Relaxed structures: RbLiZnO2

In RbLiZnO2, a fraction x of the Rb atoms was replaced by Cs. Every composition used one cell of 10 atoms with 2 of these sites, and the atoms and the lattice relaxed.

RbLiZnO2 (started in I-4m2), relaxed in rMS-RPBEl (VASP):
{"group": "F222", "cell": {"a": 5.035, "b": 5.046, "c": 11.854}, "sites": [["Li", "4c", 0.25, 0.25, 0.25], ["O", "8g", 0, 0, 0.3306], ["Rb", "4a", 0, 0, 0], ["Zn", "4d", 0.25, 0.25, 0.75]]}

RbLiZnO2 (I-4m2), relaxed in r2SCAN+D3(BJ)-ATM (our DFT code):
{"group": "I-4m2", "cell": {"a": 3.473, "c": 11.426}, "sites": [["Li", "2d", 0, 0.5, 0.75], ["O", "4e", 0, 0, 0.3331], ["Rb", "2a", 0, 0, 0], ["Zn", "2c", 0, 0.5, 0.25]]}

CsRbLi2Zn2O4 (C222), relaxed in PBEsol (our DFT code):
{"group": "C222", "cell": {"a": 4.969, "b": 11.635, "c": 4.968}, "sites": [["Cs", "2a", 0, 0, 0], ["Li", "4k", 0.25, 0.25, 0.2499], ["O", "4g", 0, 0.3304, 0], ["O", "4h", 0, 0.1697, 0.5], ["Rb", "2c", 0, 0.5, 0.5], ["Zn", "4k", 0.25, 0.25, 0.7498]]}

CsRbLi2Zn2O4 (C222), relaxed in rMS-RPBEl (VASP):
{"group": "C222", "cell": {"a": 5.092, "b": 12.072, "c": 5.09}, "sites": [["Cs", "2a", 0, 0, 0], ["Li", "4k", 0.25, 0.25, 0.2499], ["O", "4g", 0, 0.3274, 0], ["O", "4h", 0, 0.1726, 0.5], ["Rb", "2c", 0, 0.5, 0.5], ["Zn", "4k", 0.25, 0.25, 0.7498]]}

CsRbLi2Zn2O4 (C222), relaxed in r2SCAN+D3(BJ)-ATM (our DFT code):
{"group": "C222", "cell": {"a": 4.969, "b": 11.682, "c": 4.969}, "sites": [["Cs", "2a", 0, 0, 0], ["Li", "4k", 0.25, 0.25, 0.2499], ["O", "4g", 0, 0.3292, 0], ["O", "4h", 0, 0.1708, 0.5], ["Rb", "2c", 0, 0.5, 0.5], ["Zn", "4k", 0.25, 0.25, 0.7496]]}

CsLiZnO2 (I-4m2), relaxed in r2SCAN+D3(BJ)-ATM (our DFT code):
{"group": "I-4m2", "cell": {"a": 3.556, "c": 11.863}, "sites": [["Cs", "2a", 0, 0, 0], ["Li", "2d", 0, 0.5, 0.75], ["O", "4e", 0, 0, 0.3259], ["Zn", "2c", 0, 0.5, 0.25]]}
